Relaxed structures from a DFT study of the reaction Si-H* + Hf(NEtMe)4 → Si-NEtMe* + HfH(NEtMe)3 (ligand's swap with surface hydrogen) on Si(100)-(2×1), with one H on each dimer atom

They can include metastable forms and reference structures, such as a clean host or a free molecule. Learned potentials proposed many of the starting structures, and made any amorphous part.

A slab (C12H56HfN4Si56), relaxed in r2SCAN+rVV10 with the first 32 atoms held:
129
Lattice="10.8715 0 0 0 10.8715 0 0 0 30" pbc="T T F"
H 0.806 0.806 6.005
H 6.239 0.804 6
H 1.912 1.912 6.005
H 7.35 1.914 6
H 3.524 3.524 6.005
H 8.957 3.522 6
H 4.63 4.63 6.005
H 10.068 4.632 6
H 0.804 6.239 6
H 6.242 6.242 6.005
H 7.348 7.348 6.005
H 1.914 7.35 6
H 3.522 8.957 6
H 8.959 8.959 6.005
H 4.632 10.068 6
H 10.066 10.066 6.005
Si 0 0 6.928
Si 5.436 0 6.928
Si 2.718 2.718 6.928
Si 8.154 2.718 6.928
Si 0 5.436 6.928
Si 5.436 5.436 6.928
Si 2.718 8.154 6.928
Si 8.154 8.154 6.928
Si 4.077 1.359 8.287
Si 9.513 1.359 8.287
Si 1.359 4.077 8.287
Si 6.795 4.077 8.287
Si 4.077 6.795 8.287
Si 9.513 6.795 8.287
Si 1.359 9.513 8.287
Si 6.795 9.513 8.287
Si 8.13 0.026 9.643
Si 5.461 2.691 9.642
Si 10.847 2.741 9.644
Si 8.178 5.413 9.644
Si 2.696 5.459 9.643
Si 0.02 8.132 9.643
Si 5.412 8.176 9.644
Si 2.742 10.848 9.644
Si 1.358 1.358 10.916
Si 4.079 4.072 10.911
Si 6.795 6.795 10.918
Si 9.511 9.518 10.918
Si 6.798 1.36 11.088
Si 9.511 4.077 11.087
Si 1.357 6.794 11.08
Si 4.078 9.512 11.084
Si 0.001 0.001 12.236
Si 2.717 2.719 12.228
Si 5.442 5.423 12.227
Si 8.147 8.164 12.231
Si 5.438 0 12.486
Si 8.156 2.719 12.494
Si 0 5.437 12.484
Si 2.713 8.153 12.479
Si 9.592 1.282 13.733
Si 4 1.436 13.716
Si 1.437 4 13.724
Si 6.722 4.154 13.74
Si 4.148 6.705 13.7
Si 9.437 6.883 13.712
Si 6.867 9.44 13.738
Si 1.283 9.587 13.728
Si 2.22 0.504 14.941
Si 0.519 2.208 14.945
Si 4.922 3.219 14.943
Si 3.227 4.928 14.942
Si 7.651 5.964 14.934
Si 5.922 7.635 14.924
Si 10.362 8.662 14.949
Si 8.662 10.369 14.954
H 2.608 0.123 16.332
H 0.163 2.596 16.342
H 5.278 2.812 16.333
H 2.854 5.317 16.336
H 8.065 5.647 16.329
H 5.487 7.959 16.311
H 10.738 8.274 16.342
H 8.295 10.765 16.346
H 7.827 2.986 16.418
H 5.701 10.579 16.514
H 8.77 1.909 17.446
C 8.259 2.885 17.428
H 7.294 8.885 17.4
H 9.041 3.653 17.532
H 6.254 4.515 17.478
C 5.454 10.755 17.576
H 5.073 0.906 17.651
H 4.625 10.08 17.829
H 0.02 0.278 17.857
C 7.141 9.231 18.436
N 6.606 10.582 18.435
H 1.477 1.028 18.529
N 7.252 2.966 18.467
C 6.586 4.247 18.496
H 5.277 8.14 18.742
C 0.551 0.508 18.786
H 7.302 5.037 18.783
H 8.137 9.252 18.891
H 4.65 3.523 19.116
H 6.729 7.226 19.143
H 10.357 2.327 19.199
C 6.274 8.219 19.18
H 0.822 10.434 19.26
C 5.388 4.269 19.425
H 4.913 5.251 19.407
Hf 7.367 1.243 19.545
C 10.552 1.371 19.697
N 9.284 0.764 20.053
H 6.162 8.51 20.227
H 4.61 0.234 20.316
H 5.676 4.042 20.453
H 0.247 1.612 20.612
H 9.938 9.667 20.573
C 9.416 10.538 20.994
C 4.822 0.793 21.23
N 6.146 1.385 21.179
H 4.043 1.562 21.348
H 8.427 10.189 21.316
H 7.846 3.506 21.512
H 9.961 10.844 21.9
H 4.72 0.097 22.077
H 8.592 2.115 22.306
C 6.423 2.126 22.394
C 7.77 2.829 22.37
H 5.628 2.875 22.553
H 6.376 1.456 23.269
H 7.906 3.426 23.273

A slab (C12H56HfN4Si56), relaxed in r2SCAN+rVV10 with the first 32 atoms held:
129
Lattice="10.8715 0 0 0 10.8715 0 0 0 30" pbc="T T F"
H 0.806 0.806 6.005
H 6.239 0.804 6
H 1.912 1.912 6.005
H 7.35 1.914 6
H 3.524 3.524 6.005
H 8.957 3.522 6
H 4.63 4.63 6.005
H 10.068 4.632 6
H 0.804 6.239 6
H 6.242 6.242 6.005
H 7.348 7.348 6.005
H 1.914 7.35 6
H 3.522 8.957 6
H 8.959 8.959 6.005
H 4.632 10.068 6
H 10.066 10.066 6.005
Si 0 0 6.928
Si 5.436 0 6.928
Si 2.718 2.718 6.928
Si 8.154 2.718 6.928
Si 0 5.436 6.928
Si 5.436 5.436 6.928
Si 2.718 8.154 6.928
Si 8.154 8.154 6.928
Si 4.077 1.359 8.287
Si 9.513 1.359 8.287
Si 1.359 4.077 8.287
Si 6.795 4.077 8.287
Si 4.077 6.795 8.287
Si 9.513 6.795 8.287
Si 1.359 9.513 8.287
Si 6.795 9.513 8.287
Si 8.131 0.027 9.643
Si 5.461 2.694 9.644
Si 10.846 2.74 9.643
Si 8.176 5.411 9.644
Si 2.697 5.459 9.643
Si 0.021 8.132 9.644
Si 5.412 8.176 9.642
Si 2.741 10.849 9.643
Si 1.355 1.357 10.916
Si 4.08 4.077 10.916
Si 6.792 6.793 10.917
Si 9.513 9.519 10.918
Si 6.8 1.363 11.088
Si 9.507 4.07 11.085
Si 1.358 6.794 11.08
Si 4.08 9.515 11.083
Si 0.002 0.001 12.242
Si 2.714 2.72 12.224
Si 5.441 5.43 12.238
Si 8.145 8.163 12.225
Si 5.442 0.003 12.483
Si 8.156 2.715 12.504
Si 10.868 5.43 12.475
Si 2.717 8.155 12.477
Si 9.594 1.275 13.747
Si 4 1.437 13.709
Si 1.429 3.997 13.72
Si 4.147 6.718 13.713
Si 9.434 6.875 13.697
Si 6.874 9.444 13.734
Si 1.29 9.585 13.728
Si 6.72 4.155 13.75
Si 2.23 0.5 14.942
Si 4.9 3.233 14.933
Si 3.209 4.94 14.936
Si 7.646 5.976 14.932
Si 5.928 7.651 14.932
Si 10.373 8.639 14.934
Si 0.527 2.202 14.952
Si 8.676 10.345 14.96
H 2.637 0.127 16.331
H 5.218 2.848 16.337
H 2.835 5.312 16.334
H 8.045 5.682 16.337
H 5.543 7.993 16.334
H 10.75 8.213 16.314
H 0.18 2.584 16.352
H 8.324 10.699 16.368
H 7.414 3.252 16.67
H 5.987 10.306 16.864
H 8.632 2.046 17.064
H 9.04 3.759 17.175
H 5.928 1.11 17.436
C 8.237 3.029 17.362
H 0.274 10.646 17.378
H 6.065 4.868 17.601
C 5.946 0.069 17.763
H 7.495 8.718 18.11
H 9.878 9.733 18.198
H 4.984 10.736 18.256
H 1.17 1.714 18.419
C 10.714 10.414 18.367
N 7.084 10.719 18.626
C 6.022 4.731 18.683
N 7.825 3.012 18.753
H 5.259 3.978 18.896
H 0.619 9.867 18.927
H 8.126 5.071 19.013
C 7.287 9.331 19.007
N 10.293 0.741 19.057
H 10.521 3.546 19.092
H 5.706 5.68 19.12
C 7.374 4.295 19.245
H 5.235 8.615 19.183
C 0.565 1.594 19.333
Hf 8.337 1.197 19.499
H 8.195 9.271 19.626
C 6.137 8.703 19.791
C 0.182 2.971 19.852
H 1.228 1.098 20.063
H 1.075 3.53 20.139
H 6.412 7.701 20.125
H 7.314 4.242 20.336
H 5.551 0.886 20.551
H 10.409 2.906 20.736
H 5.903 9.306 20.671
H 5.832 2.583 20.962
C 5.686 1.585 21.38
N 8.12 1.128 21.535
H 10.162 0.771 21.903
H 4.762 1.597 21.96
C 6.86 1.182 22.257
C 9.217 0.852 22.444
H 6.649 0.205 22.726
H 9.065 10.776 22.985
H 6.949 1.898 23.09
H 9.324 1.642 23.203

A slab (C12H56HfN4Si56), relaxed in r2SCAN+rVV10 with the first 32 atoms held:
129
Lattice="10.8715 0 0 0 10.8715 0 0 0 30" pbc="T T F"
H 0.806 0.806 6.005
H 6.239 0.804 6
H 1.912 1.912 6.005
H 7.35 1.914 6
H 3.524 3.524 6.005
H 8.957 3.522 6
H 4.63 4.63 6.005
H 10.068 4.632 6
H 0.804 6.239 6
H 6.242 6.242 6.005
H 7.348 7.348 6.005
H 1.914 7.35 6
H 3.522 8.957 6
H 8.959 8.959 6.005
H 4.632 10.068 6
H 10.066 10.066 6.005
Si 0 0 6.928
Si 5.436 0 6.928
Si 2.718 2.718 6.928
Si 8.154 2.718 6.928
Si 0 5.436 6.928
Si 5.436 5.436 6.928
Si 2.718 8.154 6.928
Si 8.154 8.154 6.928
Si 4.077 1.359 8.287
Si 9.513 1.359 8.287
Si 1.359 4.077 8.287
Si 6.795 4.077 8.287
Si 4.077 6.795 8.287
Si 9.513 6.795 8.287
Si 1.359 9.513 8.287
Si 6.795 9.513 8.287
Si 8.129 0.027 9.642
Si 5.462 2.693 9.642
Si 10.847 2.742 9.643
Si 8.178 5.412 9.646
Si 2.697 5.457 9.643
Si 0.021 8.132 9.643
Si 5.414 8.175 9.643
Si 2.741 10.848 9.645
Si 1.355 1.359 10.916
Si 4.081 4.074 10.916
Si 6.795 6.794 10.92
Si 9.51 9.518 10.914
Si 6.799 1.364 11.088
Si 9.512 4.075 11.089
Si 1.357 6.792 11.079
Si 4.079 9.51 11.082
Si 10.864 0.005 12.233
Si 2.718 2.717 12.227
Si 5.442 5.426 12.236
Si 8.151 8.163 12.229
Si 5.44 0 12.481
Si 8.156 2.72 12.5
Si 0.001 5.435 12.485
Si 2.716 8.148 12.476
Si 9.588 1.28 13.744
Si 4.001 1.432 13.713
Si 1.442 3.999 13.723
Si 6.723 4.156 13.749
Si 4.149 6.709 13.713
Si 9.435 6.88 13.714
Si 6.873 9.443 13.73
Si 1.28 9.585 13.709
Si 2.214 0.495 14.926
Si 0.525 2.206 14.94
Si 4.927 3.208 14.947
Si 3.231 4.922 14.949
Si 7.646 5.971 14.944
Si 5.925 7.653 14.928
Si 10.37 8.659 14.939
Si 8.661 10.361 14.966
H 2.572 0.096 16.318
H 0.197 2.589 16.343
H 5.286 2.778 16.329
H 2.851 5.307 16.341
H 8.057 5.66 16.342
H 5.506 8.019 16.312
H 10.775 8.265 16.322
H 8.06 3.061 16.43
H 8.278 10.733 16.364
H 9.046 1.984 17.422
C 8.452 2.899 17.45
H 5.585 0.414 17.511
H 6.364 4.361 17.468
H 9.134 3.738 17.664
H 3.98 1.004 17.955
H 6.591 9.03 17.979
H 9.094 8.961 17.96
H 4.372 10.148 18.089
C 4.77 0.29 18.239
H 10.419 0.176 18.3
N 7.386 2.798 18.422
C 6.619 4.028 18.487
H 7.216 7.493 18.584
H 4.651 3.195 18.818
C 7.153 8.564 18.79
H 7.245 4.838 18.905
C 8.539 9.168 18.89
N 8.517 10.591 19.138
C 9.867 0.247 19.252
C 5.335 3.904 19.289
H 4.836 4.873 19.351
H 9.861 1.308 19.538
N 5.244 0.526 19.589
Hf 7.17 1.17 19.654
H 6.588 8.71 19.713
H 9.108 8.66 19.69
H 2.972 9.77 19.856
H 10.452 10.585 20.017
H 3.434 1.327 20.282
H 5.519 3.563 20.312
C 4.179 0.565 20.572
C 3.464 10.103 20.772
H 7.771 3.85 21.024
H 4.17 9.328 21.078
H 4.606 0.897 21.523
H 2.695 10.192 21.543
N 7.566 1.82 21.554
H 8.177 9.977 21.707
C 7.839 3.202 21.9
H 6.449 10.223 21.998
H 8.85 3.321 22.319
C 7.449 10.37 22.42
C 7.708 0.966 22.719
H 7.131 3.578 22.655
H 8.719 1.075 23.146
H 7.512 9.776 23.332
H 7.015 1.304 23.507

A slab (C12H56HfN4Si56), relaxed in r2SCAN+rVV10 with the first 32 atoms held:
129
Lattice="10.8715 0 0 0 10.8715 0 0 0 30" pbc="T T F"
H 0.806 0.806 6.006
H 6.239 0.804 6
H 1.912 1.912 6.006
H 7.35 1.914 6
H 3.524 3.524 6.006
H 8.957 3.522 6
H 4.63 4.63 6.006
H 10.068 4.632 6
H 0.804 6.239 6
H 6.242 6.242 6.006
H 7.348 7.348 6.006
H 1.914 7.35 6
H 3.522 8.957 6
H 8.959 8.959 6.006
H 4.632 10.068 6
H 10.066 10.066 6.006
Si 0 0 6.928
Si 5.436 0 6.928
Si 2.718 2.718 6.928
Si 8.154 2.718 6.928
Si 0 5.436 6.928
Si 5.436 5.436 6.928
Si 2.718 8.154 6.928
Si 8.154 8.154 6.928
Si 4.077 1.359 8.287
Si 9.513 1.359 8.287
Si 1.359 4.077 8.287
Si 6.795 4.077 8.287
Si 4.077 6.795 8.287
Si 9.513 6.795 8.287
Si 1.359 9.513 8.287
Si 6.795 9.513 8.287
Si 8.13 0.026 9.643
Si 5.462 2.691 9.642
Si 10.847 2.742 9.645
Si 8.178 5.413 9.644
Si 2.696 5.459 9.643
Si 0.02 8.133 9.644
Si 5.413 8.176 9.644
Si 2.742 10.849 9.644
Si 1.358 1.359 10.917
Si 4.079 4.072 10.911
Si 6.796 6.795 10.918
Si 9.511 9.518 10.918
Si 6.798 1.361 11.088
Si 9.512 4.077 11.087
Si 1.356 6.795 11.08
Si 4.078 9.513 11.084
Si 0.001 0.001 12.237
Si 2.718 2.719 12.228
Si 5.442 5.423 12.226
Si 8.148 8.164 12.232
Si 5.438 0 12.486
Si 8.156 2.72 12.494
Si 0 5.438 12.485
Si 2.713 8.153 12.479
Si 9.592 1.282 13.733
Si 4.001 1.437 13.717
Si 1.437 4 13.724
Si 6.722 4.154 13.74
Si 4.147 6.705 13.699
Si 9.437 6.883 13.715
Si 6.867 9.441 13.738
Si 1.283 9.587 13.729
Si 2.221 0.504 14.942
Si 0.519 2.208 14.945
Si 4.923 3.22 14.944
Si 3.227 4.929 14.942
Si 7.649 5.964 14.936
Si 5.921 7.636 14.922
Si 10.362 8.664 14.95
Si 8.662 10.37 14.955
H 2.61 0.122 16.332
H 0.164 2.598 16.342
H 5.281 2.817 16.336
H 2.855 5.318 16.336
H 8.057 5.645 16.334
H 5.481 7.961 16.307
H 10.738 8.277 16.344
H 8.295 10.765 16.347
H 7.836 2.993 16.443
H 5.715 10.578 16.508
C 8.273 2.878 17.449
H 7.307 8.869 17.376
H 8.789 1.904 17.451
H 6.271 4.505 17.534
H 9.05 3.649 17.563
C 5.471 10.746 17.572
H 5.097 0.899 17.659
H 0.047 0.285 17.838
H 4.638 10.073 17.82
C 7.148 9.202 18.415
N 6.623 10.557 18.428
H 1.5 1.042 18.512
N 7.27 2.938 18.494
C 6.601 4.217 18.547
H 5.273 8.124 18.694
C 0.581 0.508 18.767
H 7.314 5.003 18.852
H 8.141 9.209 18.878
H 4.664 3.479 19.144
H 6.713 7.19 19.086
C 6.268 8.186 19.138
H 10.373 2.31 19.214
H 0.865 10.431 19.226
C 5.401 4.217 19.473
H 4.924 5.199 19.477
Hf 7.395 1.203 19.551
C 10.578 1.347 19.695
N 9.316 0.723 20.043
H 6.152 8.461 20.189
H 4.642 0.198 20.326
H 5.686 3.966 20.496
H 9.985 9.621 20.523
H 0.273 1.578 20.613
C 9.461 10.48 20.962
N 6.191 1.323 21.2
C 4.866 0.733 21.251
H 8.476 10.12 21.287
H 4.091 1.501 21.398
H 7.871 3.462 21.565
H 10.01 10.774 21.87
H 4.771 0.016 22.081
H 8.649 2.052 22.293
C 6.482 2.036 22.429
C 7.821 2.754 22.4
H 5.682 2.773 22.62
H 6.457 1.344 23.287
H 7.971 3.32 23.321

A slab (C3H31NSi56), relaxed in r2SCAN+rVV10 with the first 32 atoms held:
91
Lattice="10.8715 0 0 0 10.8715 0 0 0 30" pbc="T T F"
H 0.806 0.806 6.005
H 6.239 0.804 6
H 1.912 1.912 6.005
H 7.35 1.914 6
H 3.524 3.524 6.005
H 8.957 3.522 6
H 4.63 4.63 6.005
H 10.068 4.632 6
H 0.804 6.239 6
H 6.242 6.242 6.005
H 7.348 7.348 6.005
H 1.914 7.35 6
H 3.522 8.957 6
H 8.959 8.959 6.005
H 4.632 10.068 6
H 10.066 10.066 6.005
Si 0 0 6.928
Si 5.436 0 6.928
Si 2.718 2.718 6.928
Si 8.154 2.718 6.928
Si 0 5.436 6.928
Si 5.436 5.436 6.928
Si 2.718 8.154 6.928
Si 8.154 8.154 6.928
Si 4.077 1.359 8.287
Si 9.513 1.359 8.287
Si 1.359 4.077 8.287
Si 6.795 4.077 8.287
Si 4.077 6.795 8.287
Si 9.513 6.795 8.287
Si 1.359 9.513 8.287
Si 6.795 9.513 8.287
Si 8.13 0.023 9.645
Si 5.46 2.693 9.644
Si 10.848 2.741 9.643
Si 8.176 5.414 9.643
Si 2.695 5.458 9.643
Si 0.023 8.13 9.643
Si 5.414 8.178 9.644
Si 2.74 10.849 9.642
Si 1.358 1.358 10.917
Si 4.078 4.075 10.917
Si 6.799 6.799 10.92
Si 9.512 9.511 10.917
Si 6.793 1.357 11.087
Si 9.507 4.074 11.082
Si 1.358 6.794 11.082
Si 4.081 9.519 11.081
Si 2.719 2.716 12.233
Si 5.438 5.436 12.23
Si 8.154 8.159 12.241
Si -0.001 10.868 12.232
Si 8.153 2.713 12.489
Si 10.868 5.431 12.478
Si 2.723 8.157 12.475
Si 5.441 10.868 12.492
Si 9.588 1.273 13.73
Si 4.002 1.436 13.73
Si 1.428 3.998 13.718
Si 6.716 4.154 13.729
Si 4.155 6.724 13.714
Si 9.44 6.865 13.722
Si 6.889 9.451 13.742
Si 1.291 9.588 13.717
Si 2.211 0.505 14.945
Si 0.507 2.208 14.943
Si 4.907 3.248 14.939
Si 3.209 4.945 14.928
Si 7.646 5.946 14.944
Si 5.942 7.651 14.935
Si 10.39 8.639 14.937
Si 8.701 10.359 14.996
H 7.664 1.805 15.928
H 2.591 0.121 16.338
H 0.136 2.595 16.337
H 2.836 5.321 16.325
H 8.021 5.569 16.342
H 5.55 8.009 16.331
H 10.803 8.244 16.318
H 5.252 2.909 16.351
N 8.365 10.843 16.623
C 7.552 1.169 16.814
H 6.485 0.894 16.861
H 8.674 8.913 17.397
C 8.182 9.848 17.669
H 7.118 9.632 17.84
C 7.927 1.973 18.049
H 8.982 2.247 18.02
H 7.332 2.887 18.091
H 8.619 10.184 18.614
H 7.739 1.416 18.968

A slab (C3H31NSi56), relaxed in r2SCAN+rVV10 with the first 32 atoms held:
91
Lattice="10.8715 0 0 0 10.8715 0 0 0 30" pbc="T T F"
H 0.806 0.806 6.005
H 6.239 0.804 6
H 1.912 1.912 6.005
H 7.35 1.914 6
H 3.524 3.524 6.005
H 8.957 3.522 6
H 4.63 4.63 6.005
H 10.068 4.632 6
H 0.804 6.239 6
H 6.242 6.242 6.005
H 7.348 7.348 6.005
H 1.914 7.35 6
H 3.522 8.957 6
H 8.959 8.959 6.005
H 4.632 10.068 6
H 10.066 10.066 6.005
Si 0 0 6.928
Si 5.436 0 6.928
Si 2.718 2.718 6.928
Si 8.154 2.718 6.928
Si 0 5.436 6.928
Si 5.436 5.436 6.928
Si 2.718 8.154 6.928
Si 8.154 8.154 6.928
Si 4.077 1.359 8.287
Si 9.513 1.359 8.287
Si 1.359 4.077 8.287
Si 6.795 4.077 8.287
Si 4.077 6.795 8.287
Si 9.513 6.795 8.287
Si 1.359 9.513 8.287
Si 6.795 9.513 8.287
Si 8.129 0.023 9.644
Si 5.46 2.692 9.644
Si 10.849 2.74 9.643
Si 8.176 5.413 9.643
Si 2.696 5.457 9.642
Si 0.023 8.131 9.642
Si 5.413 8.18 9.642
Si 2.74 10.85 9.645
Si 1.356 1.357 10.922
Si 4.076 4.073 10.918
Si 6.798 6.801 10.915
Si 9.512 9.513 10.916
Si 6.793 1.356 11.088
Si 9.507 4.07 11.08
Si 1.36 6.795 11.08
Si 4.085 9.522 11.084
Si 10.862 0 12.237
Si 2.72 2.714 12.238
Si 5.437 5.439 12.223
Si 8.153 8.161 12.236
Si 8.155 2.708 12.489
Si 10.869 5.429 12.471
Si 2.725 8.161 12.471
Si 5.446 10.868 12.502
Si 9.575 1.264 13.745
Si 4.004 1.438 13.743
Si 1.423 3.997 13.718
Si 6.717 4.156 13.715
Si 4.155 6.728 13.71
Si 9.44 6.862 13.709
Si 1.292 9.591 13.712
Si 6.895 9.444 13.751
Si 2.203 0.508 14.948
Si 0.497 2.21 14.944
Si 4.905 3.267 14.93
Si 3.201 4.955 14.921
Si 7.653 5.938 14.934
Si 5.95 7.638 14.934
Si 10.403 8.624 14.931
Si 8.701 10.336 15.029
H 7.156 1.488 15.976
H 2.569 0.121 16.344
H 0.129 2.592 16.341
H 5.264 2.969 16.346
H 2.835 5.33 16.32
H 8.03 5.557 16.329
H 5.567 7.983 16.336
H 10.843 8.182 16.288
H 5.549 10.504 16.405
N 8.331 10.782 16.653
C 7.262 0.876 16.88
C 5.919 0.245 17.231
H 5.174 1.013 17.442
H 7.573 1.562 17.68
H 9.67 9.529 17.668
C 8.724 10.039 17.836
H 7.986 9.286 18.142
H 6 10.479 18.112
H 8.862 10.733 18.673

A slab (C3H31NSi56), relaxed in r2SCAN+rVV10 with the first 32 atoms held:
91
Lattice="10.8715 0 0 0 10.8715 0 0 0 30" pbc="T T F"
H 0.806 0.806 6.005
H 6.239 0.804 6
H 1.912 1.912 6.005
H 7.35 1.914 6
H 3.524 3.524 6.005
H 8.957 3.522 6
H 4.63 4.63 6.005
H 10.068 4.632 6
H 0.804 6.239 6
H 6.242 6.242 6.005
H 7.348 7.348 6.005
H 1.914 7.35 6
H 3.522 8.957 6
H 8.959 8.959 6.005
H 4.632 10.068 6
H 10.066 10.066 6.005
Si 0 0 6.928
Si 5.436 0 6.928
Si 2.718 2.718 6.928
Si 8.154 2.718 6.928
Si 0 5.436 6.928
Si 5.436 5.436 6.928
Si 2.718 8.154 6.928
Si 8.154 8.154 6.928
Si 4.077 1.359 8.287
Si 9.513 1.359 8.287
Si 1.359 4.077 8.287
Si 6.795 4.077 8.287
Si 4.077 6.795 8.287
Si 9.513 6.795 8.287
Si 1.359 9.513 8.287
Si 6.795 9.513 8.287
Si 8.13 0.023 9.645
Si 5.46 2.694 9.644
Si 10.848 2.74 9.643
Si 8.176 5.414 9.642
Si 2.695 5.458 9.643
Si 0.024 8.131 9.643
Si 5.413 8.178 9.643
Si 2.739 10.85 9.644
Si 1.354 1.356 10.921
Si 4.078 4.076 10.917
Si 6.796 6.797 10.918
Si 9.515 9.514 10.918
Si 6.797 1.361 11.087
Si 9.508 4.074 11.08
Si 1.36 6.794 11.083
Si 4.079 9.516 11.081
Si 10.865 0 12.242
Si 2.718 2.716 12.231
Si 5.438 5.436 12.233
Si 8.159 8.154 12.233
Si 5.438 0.001 12.486
Si 8.159 2.715 12.49
Si 10.87 5.43 12.476
Si 2.724 8.156 12.478
Si 9.572 1.267 13.743
Si 4 1.437 13.728
Si 1.431 3.998 13.718
Si 6.72 4.153 13.727
Si 4.155 6.722 13.721
Si 9.44 6.863 13.719
Si 6.873 9.436 13.726
Si 1.29 9.585 13.721
Si 2.207 0.507 14.943
Si 0.502 2.209 14.937
Si 4.914 3.24 14.938
Si 3.213 4.939 14.932
Si 7.649 5.944 14.944
Si 5.945 7.646 14.943
Si 10.382 8.643 14.932
Si 8.654 10.326 14.99
H 6.186 0.113 16.185
H 2.585 0.131 16.34
H 0.144 2.598 16.334
H 5.265 2.885 16.345
H 2.838 5.312 16.329
H 8.028 5.568 16.339
H 5.566 8.025 16.338
H 10.767 8.248 16.322
N 8.204 10.614 16.63
C 6.913 0.306 16.978
H 6.97 1.394 17.123
H 10.218 10.67 17.178
C 9.238 10.836 17.639
H 6.519 10.732 17.896
H 9.223 1.018 17.953
H 9.155 8.879 18.546
C 9.096 9.925 18.85
H 8.145 10.082 19.36
H 9.895 10.124 19.567

A slab (C3H31NSi56), relaxed in r2SCAN+rVV10 with the first 32 atoms held:
91
Lattice="10.8715 0 0 0 10.8715 0 0 0 30" pbc="T T F"
H 0.806 0.806 6.006
H 6.239 0.804 6
H 1.912 1.912 6.006
H 7.35 1.914 6
H 3.524 3.524 6.006
H 8.957 3.522 6
H 4.63 4.63 6.006
H 10.068 4.632 6
H 0.804 6.239 6
H 6.242 6.242 6.006
H 7.348 7.348 6.006
H 1.914 7.35 6
H 3.522 8.957 6
H 8.959 8.959 6.006
H 4.632 10.068 6
H 10.066 10.066 6.006
Si 0 0 6.928
Si 5.436 0 6.928
Si 2.718 2.718 6.928
Si 8.154 2.718 6.928
Si 0 5.436 6.928
Si 5.436 5.436 6.928
Si 2.718 8.154 6.928
Si 8.154 8.154 6.928
Si 4.077 1.359 8.287
Si 9.513 1.359 8.287
Si 1.359 4.077 8.287
Si 6.795 4.077 8.287
Si 4.077 6.795 8.287
Si 9.513 6.795 8.287
Si 1.359 9.513 8.287
Si 6.795 9.513 8.287
Si 8.13 0.024 9.645
Si 5.46 2.693 9.644
Si 10.848 2.741 9.643
Si 8.176 5.414 9.644
Si 2.695 5.459 9.643
Si 0.023 8.13 9.643
Si 5.414 8.178 9.644
Si 2.741 10.849 9.642
Si 1.359 1.359 10.917
Si 4.078 4.076 10.917
Si 6.799 6.8 10.92
Si 9.512 9.511 10.917
Si 6.793 1.357 11.087
Si 9.508 4.074 11.082
Si 1.359 6.795 11.082
Si 4.081 9.519 11.081
Si 2.719 2.716 12.233
Si 5.438 5.437 12.23
Si 8.154 8.161 12.242
Si 0 10.868 12.232
Si 8.153 2.714 12.489
Si 10.868 5.431 12.477
Si 2.724 8.158 12.475
Si 5.441 10.868 12.493
Si 9.589 1.274 13.728
Si 4.002 1.437 13.731
Si 1.429 3.999 13.718
Si 6.716 4.155 13.729
Si 4.155 6.725 13.715
Si 9.44 6.865 13.722
Si 6.889 9.452 13.745
Si 1.292 9.588 13.716
Si 2.209 0.507 14.944
Si 0.506 2.21 14.942
Si 4.908 3.248 14.94
Si 3.209 4.946 14.928
Si 7.647 5.946 14.944
Si 5.943 7.651 14.936
Si 10.392 8.639 14.936
Si 8.705 10.36 14.996
H 7.714 1.825 15.947
H 2.586 0.126 16.339
H 0.133 2.596 16.336
H 2.835 5.322 16.325
H 8.023 5.568 16.341
H 5.55 8.007 16.333
H 10.803 8.245 16.318
H 5.256 2.91 16.351
N 8.382 10.846 16.626
C 7.583 1.18 16.825
H 6.512 0.921 16.86
H 8.678 8.911 17.389
C 8.191 9.846 17.666
H 7.125 9.636 17.835
C 7.96 1.964 18.072
H 9.021 2.22 18.057
H 7.382 2.889 18.116
H 8.628 10.174 18.613
H 7.753 1.402 18.984

A slab (C3H31NSi56), relaxed in r2SCAN+rVV10 with the first 32 atoms held:
91
Lattice="10.8715 0 0 0 10.8715 0 0 0 30" pbc="T T F"
H 0.806 0.806 6.005
H 6.239 0.804 6
H 1.912 1.912 6.005
H 7.35 1.914 6
H 3.524 3.524 6.005
H 8.957 3.522 6
H 4.63 4.63 6.005
H 10.068 4.632 6
H 0.804 6.239 6
H 6.242 6.242 6.005
H 7.348 7.348 6.005
H 1.914 7.35 6
H 3.522 8.957 6
H 8.959 8.959 6.005
H 4.632 10.068 6
H 10.066 10.066 6.005
Si 0 0 6.928
Si 5.436 0 6.928
Si 2.718 2.718 6.928
Si 8.154 2.718 6.928
Si 0 5.436 6.928
Si 5.436 5.436 6.928
Si 2.718 8.154 6.928
Si 8.154 8.154 6.928
Si 4.077 1.359 8.287
Si 9.513 1.359 8.287
Si 1.359 4.077 8.287
Si 6.795 4.077 8.287
Si 4.077 6.795 8.287
Si 9.513 6.795 8.287
Si 1.359 9.513 8.287
Si 6.795 9.513 8.287
Si 8.13 0.023 9.645
Si 5.46 2.693 9.644
Si 10.848 2.741 9.643
Si 8.175 5.414 9.643
Si 2.695 5.458 9.643
Si 0.023 8.13 9.643
Si 5.414 8.178 9.644
Si 2.741 10.849 9.642
Si 1.359 1.358 10.917
Si 4.078 4.075 10.917
Si 6.799 6.8 10.921
Si 9.511 9.511 10.917
Si 6.792 1.357 11.087
Si 9.508 4.074 11.081
Si 1.359 6.794 11.082
Si 4.081 9.519 11.081
Si 2.719 2.716 12.234
Si 5.438 5.436 12.23
Si 8.153 8.161 12.243
Si 0.001 10.868 12.231
Si 8.153 2.714 12.487
Si 10.868 5.431 12.477
Si 2.724 8.157 12.474
Si 5.441 10.868 12.494
Si 9.589 1.275 13.725
Si 4.001 1.436 13.733
Si 1.428 3.998 13.718
Si 6.716 4.154 13.728
Si 4.155 6.724 13.714
Si 9.44 6.864 13.721
Si 6.889 9.452 13.747
Si 1.292 9.588 13.716
Si 2.207 0.508 14.946
Si 0.503 2.21 14.942
Si 4.908 3.247 14.94
Si 3.209 4.945 14.928
Si 7.647 5.945 14.944
Si 5.943 7.649 14.936
Si 10.392 8.637 14.935
Si 8.707 10.361 14.994
H 7.771 1.849 15.965
H 2.578 0.128 16.342
H 0.126 2.595 16.335
H 2.836 5.322 16.325
H 8.022 5.567 16.341
H 5.548 8.003 16.333
H 10.801 8.246 16.318
H 5.257 2.91 16.352
N 8.391 10.847 16.625
H 6.532 0.951 16.836
C 7.609 1.191 16.828
H 8.668 8.907 17.382
C 8.182 9.843 17.658
H 7.113 9.637 17.813
C 7.973 1.946 18.096
H 9.042 2.166 18.116
H 7.424 2.889 18.135
H 8.609 10.165 18.611
H 7.718 1.38 18.993
